Relaxed structures: Fd-3m ZnAl2O4(100) on Pa-3 PtP2(100)

1 cell of ZnAl2O4(100) on 1 of PtP2(100), with [011] along [010]; the film is strained by +0.2% and +0.2% in the plane and −0.1% along its normal. The learned potential PET-MAD placed the film on the substrate, for up to three pairs of terminations. DFT then relaxed up to 6 Å on each side of the interface, with the rest of the substrate held and the rest of the film rigid, and the same atoms of each slab alone.

The interface (18 Al, 36 O, 32 P, 16 Pt and 9 Zn atoms), relaxed in r2SCAN+rVV10:
111
Lattice="5.7128 0 0 0 5.7128 0 0 0 56" pbc="T T F"
P 5.02 0.727 7.562
P 3.548 3.588 7.567
Pt 2.9 0.003 8.245
Pt 5.668 2.86 8.242
P 2.221 2.241 8.665
P 0.633 5.098 8.667
P 5.078 2.217 10.388
P 3.492 5.073 10.39
Pt 2.852 2.851 11
Pt 0.004 5.709 11.001
P 2.219 0.636 11.608
P 0.638 3.492 11.607
P 5.085 0.628 13.212
P 3.484 3.484 13.212
Pt 2.856 0 13.84
Pt 0 2.856 13.84
P 2.228 2.228 14.468
P 0.628 5.085 14.468
P 5.085 2.228 16.069
P 3.484 5.085 16.069
Pt 0 0 16.697
Pt 2.856 2.856 16.697
P 2.228 0.628 17.325
P 0.628 3.484 17.325
P 5.085 0.628 18.925
P 3.484 3.484 18.925
Pt 2.856 0 19.553
Pt 0 2.856 19.553
P 2.228 2.228 20.181
P 0.628 5.085 20.181
P 5.085 2.228 21.781
P 3.484 5.085 21.781
Pt 0 0 22.41
Pt 2.856 2.856 22.41
P 2.228 0.628 23.037
P 0.628 3.484 23.037
P 5.096 0.62 24.641
P 3.484 3.491 24.638
Pt 5.708 2.856 25.25
Pt 2.869 5.71 25.26
P 2.225 2.236 25.902
P 0.647 5.078 25.897
P 5.068 2.267 27.476
P 3.489 5.107 27.506
Pt 5.699 0.056 28.19
Pt 2.832 2.888 28.219
P 2.175 0.692 28.69
P 0.616 3.557 28.745
Al 4.42 1.457 29.96
O 2.898 0.347 30.095
O 0.049 2.865 30.092
Zn 3.084 4.104 30.695
O 4.662 1.384 31.752
Al 0.266 2.848 31.95
O 1.362 1.409 31.974
O 1.499 4.284 32.008
O 4.649 4.298 32.006
Al 0.251 0.012 32.085
Zn 3.019 1.366 32.885
O 0.189 3.007 33.836
Al 4.472 4.24 33.938
O 0.194 5.497 33.894
O 3.063 2.966 34.041
Al 1.649 4.239 33.953
O 3.066 5.513 34.057
Zn 0.21 1.417 34.961
O 4.334 4.226 35.842
O 1.796 4.252 35.843
Al 3.066 2.811 35.959
Al 3.065 5.667 35.957
O 1.796 1.396 36.074
O 4.335 1.369 36.074
Zn 0.209 4.239 36.966
O 3.053 0.114 37.856
O 3.079 2.652 37.857
Al 1.637 1.382 37.973
Al 4.493 1.383 37.973
O 0.195 0.114 38.089
O 0.223 2.652 38.088
Zn 3.066 4.24 38.98
O 1.478 1.369 39.871
O 4.653 1.395 39.871
Al 0.209 2.811 39.986
Al 0.209 5.667 39.987
O 1.479 4.225 40.103
O 4.652 4.252 40.103
Zn 3.066 1.382 40.994
O 0.196 2.97 41.885
O 0.223 5.508 41.886
Al 1.637 4.239 42.001
Al 4.493 4.238 42.001
O 3.052 2.97 42.117
O 3.079 5.508 42.117
Zn 0.289 1.383 43.002
O 1.799 4.245 43.913
O 4.337 4.249 43.904
O 4.341 1.351 44.026
Al 3.061 2.809 44.012
Al 3.051 5.661 44.011
O 1.833 1.374 44.174
Zn 0.221 4.386 45.032
Al 4.597 1.369 45.813
O 3.18 2.648 45.878
O 3.159 0.111 46.032
O 0.133 2.716 46.095
O 0.256 0.241 46.151
Al 1.722 1.405 46.239
Zn 3.549 4.195 47.06
Al 0.321 2.993 47.87
O 1.701 2.03 47.96
O 4.704 3.817 48.445

The strained slab of Fd-3m ZnAl2O4(100) alone (18 Al, 36 O and 9 Zn atoms), relaxed in r2SCAN+rVV10:
63
Lattice="5.7128 0 0 0 5.7128 0 0 0 32" pbc="T T F"
O 3.483 0.178 6.541
O 5.375 2.829 7.007
Al 4.356 1.491 7.081
Zn 3.101 4.741 7.922
Al 0.211 2.876 8.742
O 1.366 1.403 8.841
O 4.607 1.304 8.874
O 1.496 4.317 8.965
O 4.665 4.336 9.089
Al 0.232 0.04 9.164
Zn 2.941 1.378 9.944
O 0.228 2.993 10.801
Al 1.655 4.21 10.967
Al 4.507 4.216 10.963
O 0.246 5.496 10.951
O 3.073 2.957 11.067
O 3.071 5.493 11.076
Zn 0.221 1.445 11.974
O 1.81 4.235 12.863
O 4.348 4.209 12.863
Al 3.079 2.794 12.979
Al 3.079 5.651 12.978
O 1.809 1.379 13.095
O 4.348 1.352 13.095
Zn 0.223 4.222 13.986
O 3.066 0.097 14.877
O 3.092 2.635 14.877
Al 1.651 1.365 14.993
Al 4.506 1.366 14.993
O 0.209 0.097 15.109
O 0.236 2.635 15.109
Zn 3.079 4.223 16
O 1.492 1.353 16.891
O 4.666 1.379 16.892
Al 0.222 2.794 17.006
Al 0.223 5.65 17.008
O 1.492 4.208 17.123
O 4.666 4.235 17.123
Zn 3.079 1.366 18.015
O 0.209 2.953 18.906
O 0.236 5.492 18.906
Al 1.65 4.223 19.022
Al 4.507 4.221 19.022
O 3.065 2.953 19.138
O 3.093 5.492 19.137
Zn 0.303 1.367 20.022
O 1.812 4.228 20.933
O 4.35 4.232 20.925
O 4.354 1.334 21.047
Al 3.074 2.792 21.033
Al 3.064 5.644 21.032
O 1.847 1.358 21.195
Zn 0.234 4.369 22.053
Al 4.611 1.352 22.834
O 3.193 2.631 22.898
O 3.173 0.094 23.052
O 0.147 2.699 23.115
O 0.269 0.225 23.172
Al 1.735 1.388 23.259
Zn 3.562 4.178 24.081
Al 0.335 2.977 24.89
O 1.714 2.013 24.981
O 4.718 3.8 25.465

The interface (18 Al, 36 O, 32 P, 16 Pt and 9 Zn atoms), relaxed in r2SCAN+rVV10:
111
Lattice="5.7128 0 0 0 5.7128 0 0 0 56" pbc="T T F"
P 5.02 0.727 7.492
P 3.548 3.588 7.497
Pt 2.9 0.003 8.175
Pt 5.668 2.86 8.173
P 2.221 2.241 8.595
P 0.633 5.098 8.597
P 5.078 2.217 10.318
P 3.492 5.073 10.321
Pt 2.852 2.851 10.93
Pt 0.004 5.709 10.931
P 2.219 0.636 11.538
P 0.638 3.492 11.537
P 5.085 0.628 13.143
P 3.484 3.484 13.143
Pt 2.856 0 13.771
Pt 0 2.856 13.771
P 2.228 2.228 14.398
P 0.628 5.085 14.398
P 5.085 2.228 15.999
P 3.484 5.085 15.999
Pt 0 0 16.627
Pt 2.856 2.856 16.627
P 2.228 0.628 17.255
P 0.628 3.484 17.255
P 5.085 0.628 18.855
P 3.484 3.484 18.855
Pt 2.856 0 19.483
Pt 0 2.856 19.483
P 2.228 2.228 20.111
P 0.628 5.085 20.111
P 5.085 2.228 21.712
P 3.484 5.085 21.712
Pt 0 0 22.34
Pt 2.856 2.856 22.34
P 2.228 0.628 22.968
P 0.628 3.484 22.968
P 5.099 0.63 24.573
P 3.502 3.491 24.561
Pt 2.864 0.008 25.173
Pt 0.011 2.852 25.21
P 2.223 2.234 25.805
P 0.632 5.075 25.833
P 3.475 5.075 27.367
P 5.089 2.214 27.511
Pt 2.797 2.843 27.951
Pt 5.683 5.663 28.112
P 2.153 0.671 28.545
P 0.595 3.458 28.874
O 3.45 3.455 29.89
O 2.84 0.444 30.027
Al 4.247 4.981 30.015
Zn 3.212 2.063 31.073
O 4.8 4.914 31.772
Al 0.393 3.436 31.997
O 1.509 4.846 32.036
O 4.854 1.981 32.115
Al 0.398 0.53 32.154
O 1.605 1.984 32.154
Zn 3.166 4.875 32.971
O 0.326 3.272 33.93
O 0.336 0.753 33.99
Al 4.633 2.022 34.043
O 3.213 0.748 34.139
Al 1.776 2.026 34.055
O 3.209 3.29 34.135
Zn 0.353 4.845 35.057
O 1.94 2.008 35.939
O 4.478 2.034 35.939
Al 3.209 0.592 36.054
Al 3.209 3.449 36.055
O 1.94 4.864 36.171
O 4.479 4.891 36.171
Zn 0.353 2.021 37.062
O 3.196 0.433 37.953
O 3.223 3.608 37.953
Al 1.781 4.878 38.069
Al 4.636 4.877 38.069
O 0.339 0.433 38.185
O 0.366 3.608 38.185
Zn 3.209 2.02 39.076
O 1.622 4.89 39.967
O 4.796 4.864 39.968
Al 0.353 0.593 40.084
Al 0.353 3.449 40.082
O 1.622 2.035 40.199
O 4.796 2.008 40.199
Zn 3.209 4.877 41.091
O 0.366 0.751 41.982
O 0.34 3.29 41.981
Al 1.78 2.02 42.098
Al 4.637 2.021 42.098
O 3.223 0.751 42.213
O 3.195 3.289 42.214
Zn 0.283 4.876 43.093
O 1.932 2.002 43.996
O 4.472 2.015 44.018
Al 3.235 0.607 44.128
Al 3.183 3.456 44.093
O 1.926 4.954 44.139
O 4.443 4.874 44.255
Zn 0.355 1.837 45.109
O 3.06 3.619 45.918
Al 1.703 4.94 45.944
O 0.45 3.565 46.146
O 3.161 0.423 46.171
O 0.265 0.294 46.312
Al 4.55 4.75 46.271
Zn 3.073 2.225 47.353
Al 0.281 2.925 47.815
O 4.454 3.628 47.958
O 1.602 2.209 48.492

The strained slab of Fd-3m ZnAl2O4(100) alone (18 Al, 36 O and 9 Zn atoms), relaxed in r2SCAN+rVV10:
63
Lattice="5.7128 0 0 0 5.7128 0 0 0 33.6" pbc="T T F"
O 3.266 0.505 7.148
Zn 2.281 1.922 7.711
O 3.516 3.362 7.962
Al 3.213 5.049 8.341
O 0.643 2 8.665
Al 4.915 3.012 8.99
O 4.772 4.831 9.503
O 1.869 5.329 9.531
Al 0.238 0.528 9.785
O 4.466 1.774 10.148
Zn 3.02 4.921 11.029
O 0.472 0.72 11.681
Al 4.638 2.037 11.915
O 0.373 3.193 11.921
Al 1.737 2.033 12.117
O 3.167 3.301 12.075
O 3.19 0.756 12.157
Zn 0.367 4.834 12.924
O 1.958 2.01 13.903
O 4.496 2.035 13.903
Al 3.227 0.594 14.018
Al 3.227 3.45 14.02
O 1.958 4.866 14.135
O 4.497 4.893 14.135
Zn 0.37 2.022 15.026
O 3.214 0.435 15.917
O 3.24 3.609 15.918
Al 1.798 4.879 16.034
Al 4.654 4.878 16.034
O 0.357 0.435 16.15
O 0.384 3.609 16.149
Zn 3.227 2.021 17.041
O 1.64 4.892 17.932
O 4.814 4.866 17.932
Al 0.371 0.594 18.048
Al 0.37 3.45 18.047
O 1.64 2.036 18.164
O 4.814 2.009 18.164
Zn 3.227 4.879 19.055
O 0.384 0.753 19.946
O 0.358 3.291 19.946
Al 1.798 2.022 20.062
Al 4.655 2.023 20.062
O 3.241 0.753 20.178
O 3.213 3.291 20.178
Zn 0.301 4.877 21.057
O 1.949 2.003 21.961
O 4.49 2.017 21.982
Al 3.253 0.608 22.093
Al 3.2 3.458 22.057
O 1.944 4.955 22.104
O 4.461 4.875 22.219
Zn 0.373 1.838 23.073
O 3.078 3.62 23.883
Al 1.721 4.942 23.908
O 3.179 0.424 24.136
O 0.468 3.567 24.11
Al 4.568 4.752 24.236
O 0.282 0.296 24.277
Zn 3.091 2.227 25.318
Al 0.299 2.927 25.779
O 4.472 3.629 25.923
O 1.62 2.21 26.456
